Relaxed structures: Pm-3m YZn(100) on Pbcn Mo2C(111)

4 cells of YZn(100) on 1 of Mo2C(111), with [001] along [10-1]; the film is strained by +1.1% and −3.8% in the plane and +1.5% along its normal. The learned potential PET-MAD placed the film on the substrate, for up to three pairs of terminations. DFT then relaxed up to 6 Å on each side of the interface, with the rest of the substrate held and the rest of the film rigid, and the same atoms of each slab alone.

The interface (16 C, 32 Mo, 16 Y and 16 Zn atoms), relaxed in r2SCAN+rVV10:
80
Lattice="7.0287 0 0 -3.1709 6.985 0 0 0 38.4" pbc="T T F"
Mo 4.126 2.591 6.828
Mo -0.145 2.232 7.348
C 0.075 0.135 7.435
C -1.476 3.864 7.45
Mo 2.105 0.344 7.571
Mo 5.081 0.103 7.962
C 1.956 5.043 8.222
Mo 4.033 5.161 8.152
C 3.573 1.562 8.403
Mo -0.087 4.963 8.551
Mo 2.062 3.029 8.762
Mo 5.081 2.704 9.366
Mo 0.227 0.842 9.601
Mo 3.088 0.539 10.148
Mo 2.13 5.603 10.383
C 1.654 2.018 10.588
C 0.053 5.456 10.584
Mo -2.033 5.32 10.782
Mo 0.213 3.439 11.159
C 5.162 3.301 11.38
C 3.578 6.792 11.362
Mo 3.083 3.185 11.59
Mo 5.297 1.244 11.857
Mo 1.189 0.937 12.351
Mo 0.185 6.069 12.611
Mo 3.117 5.773 13.115
Mo -1.705 3.831 13.389
C 4.823 0.213 13.612
C 3.24 3.702 13.611
Mo 1.15 3.575 13.814
Mo 3.398 1.684 14.162
C 1.32 1.539 14.388
C -0.27 5.031 14.392
Mo 6.259 1.418 14.615
Mo -1.748 6.451 14.849
Mo 1.198 6.168 15.391
Mo 3.348 4.398 15.597
Mo -0.696 4.005 16.175
Mo 1.45 2.056 16.403
C -0.597 1.937 16.676
C -2.207 5.459 16.653
Mo 4.368 1.825 16.796
Mo 3.323 6.909 17.241
C 2.9 3.303 17.294
Mo -0.771 6.734 17.499
C 1.282 6.823 17.507
Mo 1.404 4.691 17.782
Mo 4.43 4.281 18.266
Zn -0.429 2.55 18.774
Zn 2.438 2.281 19.015
Zn -0.472 5.151 19.645
Zn 2.825 5.259 19.902
Y 4.445 0.513 19.978
Y 0.922 0.205 20.441
Y 1.133 3.506 21.276
Y 4.706 3.558 21.273
Zn -0.42 5.722 22.423
Zn 2.891 5.706 22.469
Zn 2.863 1.467 22.65
Zn 6.212 1.449 22.679
Y 1.111 3.476 24.549
Y 4.625 3.476 24.549
Y -2.232 6.969 24.549
Y 1.283 6.969 24.549
Zn -0.732 1.73 26.352
Zn 2.782 1.73 26.352
Zn -0.56 5.223 26.352
Zn 2.954 5.223 26.352
Y 1.112 3.477 28.132
Y 4.626 3.477 28.132
Y -2.231 6.969 28.132
Y 1.283 6.969 28.132
Zn -0.733 1.729 29.991
Zn 2.781 1.729 29.991
Zn -0.562 5.222 29.991
Zn 2.953 5.222 29.991
Y 1.107 3.47 31.662
Y 4.622 3.47 31.662
Y -2.235 6.963 31.662
Y 1.279 6.963 31.662

The strained slab of Pm-3m YZn(100) alone (16 Y and 16 Zn atoms), relaxed in r2SCAN+rVV10:
32
Lattice="7.0287 0 0 -3.1709 6.985 0 0 0 25.6" pbc="T T F"
Zn 2.797 1.41 6.49
Zn 6.303 1.403 6.489
Zn 2.96 5.541 6.49
Zn -0.455 5.554 6.489
Y 1.144 3.469 8.036
Y 4.659 3.484 8.016
Y -2.199 6.963 8.36
Y 1.317 6.976 8.377
Zn -0.677 1.906 10.028
Zn 2.842 1.908 10.031
Zn -0.557 5.046 10.03
Zn 2.968 5.049 10.028
Y 1.144 3.478 11.881
Y 4.659 3.478 11.881
Y -2.198 6.97 11.881
Y 1.316 6.97 11.881
Zn -0.699 1.731 13.684
Zn 2.816 1.731 13.684
Zn -0.527 5.224 13.684
Zn 2.987 5.224 13.684
Y 1.145 3.478 15.464
Y 4.66 3.478 15.464
Y -2.197 6.971 15.464
Y 1.317 6.971 15.464
Zn -0.7 1.731 17.323
Zn 2.814 1.731 17.323
Zn -0.528 5.223 17.323
Zn 2.986 5.223 17.323
Y 1.141 3.472 18.994
Y 4.655 3.472 18.994
Y -2.202 6.964 18.994
Y 1.313 6.964 18.994

The interface (16 C, 32 Mo, 16 Y and 16 Zn atoms), relaxed in r2SCAN+rVV10:
80
Lattice="7.0287 0 0 -3.1709 6.985 0 0 0 40.32" pbc="T T F"
Mo 4.126 2.591 7.446
Mo -0.145 2.232 7.966
C 0.075 0.135 8.053
C -1.476 3.864 8.068
Mo 2.105 0.344 8.189
Mo 5.081 0.103 8.58
C 1.956 5.043 8.84
Mo 4.033 5.161 8.771
C 3.573 1.562 9.021
Mo -0.087 4.963 9.169
Mo 2.062 3.029 9.38
Mo 5.081 2.704 9.984
Mo 0.227 0.842 10.22
Mo 3.088 0.539 10.766
Mo 2.13 5.603 11.002
C 1.654 2.018 11.206
C 0.053 5.456 11.202
Mo -2.033 5.32 11.4
Mo 0.213 3.439 11.778
C 5.162 3.301 11.998
C 3.578 6.792 11.98
Mo 3.083 3.185 12.208
Mo 5.297 1.244 12.475
Mo 1.189 0.937 12.969
Mo 0.185 6.069 13.23
Mo 3.126 5.785 13.755
Mo -1.711 3.834 14.008
C 4.828 0.224 14.238
C 3.228 3.708 14.222
Mo 1.142 3.572 14.425
Mo 3.384 1.681 14.776
C 1.308 1.545 15.011
C -0.274 5.023 15.01
Mo 6.246 1.45 15.255
Mo -1.748 6.449 15.43
Mo 1.199 6.171 16.015
Mo 3.326 4.335 16.233
Mo -0.7 4.03 16.806
Mo 1.466 2.075 17.042
C -2.233 5.446 17.237
C -0.596 1.978 17.343
Mo 4.355 1.816 17.4
Mo 3.285 6.903 17.669
Mo -0.82 6.763 18.037
C 2.898 3.27 18.056
C 1.254 6.858 18.337
Mo 1.387 4.688 18.382
Mo 4.402 4.381 18.892
Y -0.491 2.409 19.825
Y 2.859 2.127 20.199
Y 2.874 6.203 20.551
Y -0.609 5.828 20.754
Zn 4.455 3.945 21.836
Zn 1.365 3.998 21.973
Zn 0.979 1.015 22.31
Zn 4.61 1.074 22.336
Y -0.655 2.733 23.961
Y 3.114 6.09 23.984
Y -0.395 6.155 24.034
Y 2.862 2.651 24.105
Zn 1.057 0.919 25.831
Zn 4.571 0.919 25.831
Zn 1.229 4.411 25.831
Zn 4.743 4.411 25.831
Y -0.614 2.665 27.634
Y 2.9 2.665 27.634
Y -0.442 6.157 27.634
Y 3.072 6.157 27.634
Zn 1.06 0.921 29.43
Zn 4.575 0.921 29.43
Zn 1.232 4.413 29.43
Zn 4.746 4.413 29.43
Y -0.617 2.66 31.24
Y 2.898 2.66 31.24
Y -0.445 6.152 31.24
Y 3.07 6.152 31.24
Zn 1.057 0.914 32.899
Zn 4.572 0.914 32.899
Zn 1.229 4.407 32.899
Zn 4.743 4.407 32.899

The strained slab of Pm-3m YZn(100) alone (16 Y and 16 Zn atoms), relaxed in r2SCAN+rVV10:
32
Lattice="7.0287 0 0 -3.1709 6.985 0 0 0 25.6" pbc="T T F"
Y -0.633 2.545 6.647
Y 2.881 2.545 6.647
Y -0.462 6.038 6.647
Y 3.053 6.038 6.647
Zn 1.039 0.8 8.302
Zn 4.553 0.8 8.302
Zn 1.21 4.292 8.302
Zn 4.725 4.292 8.302
Y -0.633 2.546 10.135
Y 2.882 2.546 10.135
Y -0.461 6.038 10.135
Y 3.053 6.038 10.135
Zn 1.039 0.8 11.922
Zn 4.553 0.8 11.922
Zn 1.21 4.292 11.922
Zn 4.725 4.292 11.922
Y -0.633 2.546 13.724
Y 2.882 2.546 13.724
Y -0.461 6.038 13.724
Y 3.053 6.038 13.724
Zn 1.042 0.802 15.52
Zn 4.556 0.802 15.52
Zn 1.214 4.294 15.52
Zn 4.728 4.294 15.52
Y -0.635 2.541 17.33
Y 2.879 2.541 17.33
Y -0.463 6.033 17.33
Y 3.051 6.033 17.33
Zn 1.039 0.795 18.989
Zn 4.553 0.795 18.989
Zn 1.21 4.288 18.989
Zn 4.725 4.288 18.989

The interface (16 C, 32 Mo, 16 Y and 16 Zn atoms), relaxed in r2SCAN+rVV10:
80
Lattice="7.0287 0 0 -3.1709 6.985 0 0 0 38.4" pbc="T T F"
C 0.022 0.194 6.921
Mo -0.17 2.314 6.911
Mo 2.11 0.304 7.086
C -1.489 3.854 7.053
Mo 5.05 0.101 7.521
C 3.545 1.608 7.665
C 1.997 5.015 7.731
Mo 4.08 5.192 7.688
Mo -0.072 5.028 8.062
Mo 2.075 2.986 8.254
Mo 4.972 2.689 8.764
Mo 0.218 0.824 9.085
Mo 3.099 0.556 9.601
Mo 2.129 5.606 9.877
C 1.654 2.014 10.057
C 0.052 5.465 10.075
Mo -2.04 5.305 10.263
Mo 0.214 3.433 10.643
C 5.165 3.28 10.814
C 3.583 6.79 10.844
Mo 3.092 3.183 11.058
Mo 5.301 1.25 11.335
Mo 1.189 0.937 11.822
Mo 0.185 6.069 12.083
Mo 3.117 5.77 12.609
Mo -1.728 3.816 12.855
C 4.82 0.204 13.09
C 3.222 3.7 13.076
Mo 1.138 3.553 13.29
Mo 3.404 1.676 13.631
C -0.297 5.028 13.835
C 1.316 1.531 13.873
Mo 6.254 1.389 14.106
Mo -1.758 6.449 14.355
Mo 1.18 6.132 14.849
Mo 3.363 4.331 15.098
Mo -0.74 4.006 15.597
Mo 1.485 2.054 15.907
Mo 4.312 1.8 16.247
C -0.619 1.954 16.161
C -2.208 5.449 16.172
Mo 3.333 6.912 16.603
C 2.903 3.267 16.855
C 1.299 6.725 16.889
Mo -0.736 6.683 17.041
Mo 1.387 4.596 17.39
Mo 4.393 4.294 17.794
Mo -0.436 2.706 18.081
Zn 2.443 2.125 18.635
Zn 4.866 0.728 18.694
Zn -0.552 5.118 19.284
Zn 2.651 5.209 19.564
Y 0.635 0.233 19.967
Y 4.585 3.253 20.732
Y 1.007 3.412 21.031
Y 0.857 6.913 21.202
Zn 3.067 5.342 22.378
Zn -1.121 5.243 22.499
Zn 6.208 1.529 22.676
Zn 2.311 1.509 22.776
Y 0.826 3.372 24.487
Y 4.341 3.372 24.487
Y -2.516 6.864 24.487
Y 0.998 6.864 24.487
Zn 2.498 1.625 26.289
Zn 6.012 1.625 26.289
Zn -0.845 5.118 26.289
Zn 2.669 5.118 26.289
Y 0.827 3.372 28.07
Y 4.342 3.372 28.07
Y -2.515 6.864 28.07
Y 0.999 6.864 28.07
Zn 2.496 1.624 29.929
Zn 6.011 1.624 29.929
Zn -0.846 5.117 29.929
Zn 2.668 5.117 29.929
Y 0.823 3.365 31.599
Y 4.337 3.365 31.599
Y -2.52 6.858 31.599
Y 0.995 6.858 31.599
